Relaxed structures from a DFT study of the reaction CH3* + H* → CH4(g) (recombinative desorption) at an atom of a step's edge and a top atom bonded to it (Si-CH3 and C-H) on otherwise H-covered 4H-SiC(000-1) with bilayer steps

They can include metastable forms and reference structures, such as a clean host or a free molecule. Learned potentials proposed many of the starting structures, and made any amorphous part.

A slab (C81H74Si80), relaxed in r2SCAN+rVV10 with the first 96 atoms held:
235
Lattice="12.2996 0 0 0 21.3035 0 0 0 25" pbc="T T F"
H 0 0 6
H 3.075 0 6
H 6.15 0 6
H 9.225 0 6
H 1.537 2.663 6
H 4.612 2.663 6
H 7.687 2.663 6
H 10.762 2.663 6
H 0 5.326 6
H 3.075 5.326 6
H 6.15 5.326 6
H 9.225 5.326 6
H 1.537 7.989 6
H 4.612 7.989 6
H 7.687 7.989 6
H 10.762 7.989 6
H 0 10.652 6
H 3.075 10.652 6
H 6.15 10.652 6
H 9.225 10.652 6
H 1.537 13.315 6
H 4.612 13.315 6
H 7.687 13.315 6
H 10.762 13.315 6
H 0 15.978 6
H 3.075 15.978 6
H 6.15 15.978 6
H 9.225 15.978 6
H 1.537 18.641 6
H 4.612 18.641 6
H 7.687 18.641 6
H 10.762 18.641 6
Si 0 0 7.49
Si 3.075 0 7.49
Si 6.15 0 7.49
Si 9.225 0 7.49
Si 1.537 2.663 7.49
Si 4.612 2.663 7.49
Si 7.687 2.663 7.49
Si 10.762 2.663 7.49
Si 0 5.326 7.49
Si 3.075 5.326 7.49
Si 6.15 5.326 7.49
Si 9.225 5.326 7.49
Si 1.537 7.989 7.49
Si 4.612 7.989 7.49
Si 7.687 7.989 7.49
Si 10.762 7.989 7.49
Si 0 10.652 7.49
Si 3.075 10.652 7.49
Si 6.15 10.652 7.49
Si 9.225 10.652 7.49
Si 1.537 13.315 7.49
Si 4.612 13.315 7.49
Si 7.687 13.315 7.49
Si 10.762 13.315 7.49
Si 0 15.978 7.49
Si 3.075 15.978 7.49
Si 6.15 15.978 7.49
Si 9.225 15.978 7.49
Si 1.537 18.641 7.49
Si 4.612 18.641 7.49
Si 7.687 18.641 7.49
Si 10.762 18.641 7.49
C 0 1.775 8.117
C 3.075 1.775 8.117
C 6.15 1.775 8.117
C 9.225 1.775 8.117
C 1.537 4.438 8.117
C 4.612 4.438 8.117
C 7.687 4.438 8.117
C 10.762 4.438 8.117
C 0 7.101 8.117
C 3.075 7.101 8.117
C 6.15 7.101 8.117
C 9.225 7.101 8.117
C 1.537 9.764 8.117
C 4.612 9.764 8.117
C 7.687 9.764 8.117
C 10.762 9.764 8.117
C 0 12.427 8.117
C 3.075 12.427 8.117
C 6.15 12.427 8.117
C 9.225 12.427 8.117
C 1.537 15.09 8.117
C 4.612 15.09 8.117
C 7.687 15.09 8.117
C 10.762 15.09 8.117
C 0 17.753 8.117
C 3.075 17.753 8.117
C 6.15 17.753 8.117
C 9.225 17.753 8.117
C 1.537 20.416 8.117
C 4.612 20.416 8.117
C 7.687 20.416 8.117
C 10.762 20.416 8.117
Si 0 1.779 10.002
Si 3.074 1.778 10.002
Si 6.15 1.779 10.002
Si 9.225 1.778 10.002
Si 1.537 4.441 9.998
Si 4.611 4.438 9.995
Si 7.689 4.438 9.995
Si 10.762 4.441 9.998
Si 0 7.105 10
Si 3.073 7.105 9.997
Si 6.15 7.1 10.003
Si 9.227 7.105 9.997
Si 1.537 9.762 9.999
Si 4.617 9.755 10.009
Si 7.683 9.755 10.009
Si 10.762 9.762 9.999
Si 0 12.424 9.998
Si 3.076 12.422 9.998
Si 6.15 12.423 9.998
Si 9.224 12.422 9.998
Si 1.538 15.09 10.008
Si 4.613 15.09 10.008
Si 7.687 15.089 10.008
Si 10.762 15.09 10.008
Si 0 17.747 10.013
Si 3.075 17.747 10.014
Si 6.15 17.747 10.014
Si 9.225 17.747 10.014
Si 1.537 20.422 9.986
Si 4.613 20.422 9.986
Si 7.687 20.422 9.986
Si 10.762 20.422 9.986
C 1.537 0.889 10.591
C 4.612 0.889 10.591
C 7.687 0.889 10.591
C 10.763 0.889 10.591
C 0 3.555 10.591
C 3.074 3.554 10.591
C 6.15 3.555 10.59
C 9.225 3.553 10.591
C 1.537 6.216 10.583
C 4.608 6.212 10.572
C 7.692 6.212 10.572
C 10.763 6.216 10.583
C 0 8.875 10.632
C 3.073 8.874 10.632
C 9.226 8.875 10.632
C 1.538 11.535 10.63
C 4.614 11.533 10.629
C 7.686 11.533 10.629
C 10.762 11.535 10.629
C 0 14.196 10.628
C 3.075 14.196 10.628
C 6.15 14.196 10.628
C 9.224 14.196 10.628
C 0 19.537 10.567
C 3.075 19.537 10.567
C 6.15 19.537 10.567
C 9.225 19.538 10.567
C 6.15 8.857 10.667
C 1.537 16.868 10.663
C 4.613 16.868 10.663
C 7.687 16.868 10.664
C 10.762 16.868 10.663
H 1.537 0.883 11.692
H 4.612 0.883 11.692
H 7.687 0.883 11.692
H 10.763 0.883 11.692
H 0 3.558 11.693
H 3.076 3.557 11.692
H 6.15 3.56 11.692
H 9.224 3.557 11.692
H 1.537 6.202 11.682
H 4.59 6.188 11.667
H 7.708 6.189 11.668
H 10.762 6.202 11.682
H 0 19.584 11.661
H 3.075 19.585 11.661
H 6.15 19.584 11.661
H 9.225 19.584 11.661
Si 0 8.875 12.513
Si 3.071 8.88 12.512
Si 9.228 8.881 12.512
Si 1.537 11.524 12.52
Si 4.611 11.524 12.519
Si 7.688 11.524 12.518
Si 10.763 11.524 12.52
Si 0 14.18 12.516
Si 3.074 14.179 12.516
Si 6.15 14.178 12.517
Si 9.225 14.18 12.516
Si 6.15 8.855 12.572
Si 1.537 16.848 12.564
Si 4.612 16.847 12.564
Si 7.687 16.847 12.564
Si 10.762 16.848 12.564
H 0 7.474 13.042
H 3.056 7.478 13.037
H 9.245 7.479 13.037
C 1.535 9.745 13.121
C 10.765 9.745 13.12
C 4.604 9.753 13.123
C 7.695 9.753 13.123
C 0 12.405 13.116
C 3.074 12.406 13.115
C 6.15 12.404 13.116
C 9.226 12.406 13.115
C 1.537 15.057 13.114
C 4.612 15.055 13.115
C 7.687 15.055 13.115
C 10.762 15.057 13.114
C 0 17.607 13.312
C 3.075 17.606 13.312
C 6.15 17.606 13.312
C 9.225 17.606 13.312
H 0 18.698 13.299
H 3.076 18.696 13.3
H 6.149 18.696 13.299
H 9.224 18.697 13.3
H 5.271 6.623 13.438
H 7.043 6.636 13.448
C 6.152 7.25 13.568
H 1.536 9.746 14.22
H 10.764 9.747 14.22
H 4.583 9.764 14.223
H 7.716 9.765 14.223
H 0 12.412 14.217
H 3.075 12.412 14.216
H 6.15 12.41 14.216
H 9.224 12.412 14.216
H 1.537 15.044 14.215
H 4.612 15.043 14.216
H 7.688 15.043 14.216
H 10.762 15.044 14.215
H 0 17.307 14.369
H 3.074 17.305 14.369
H 6.149 17.306 14.369
H 9.225 17.306 14.369
H 6.143 7.59 14.611
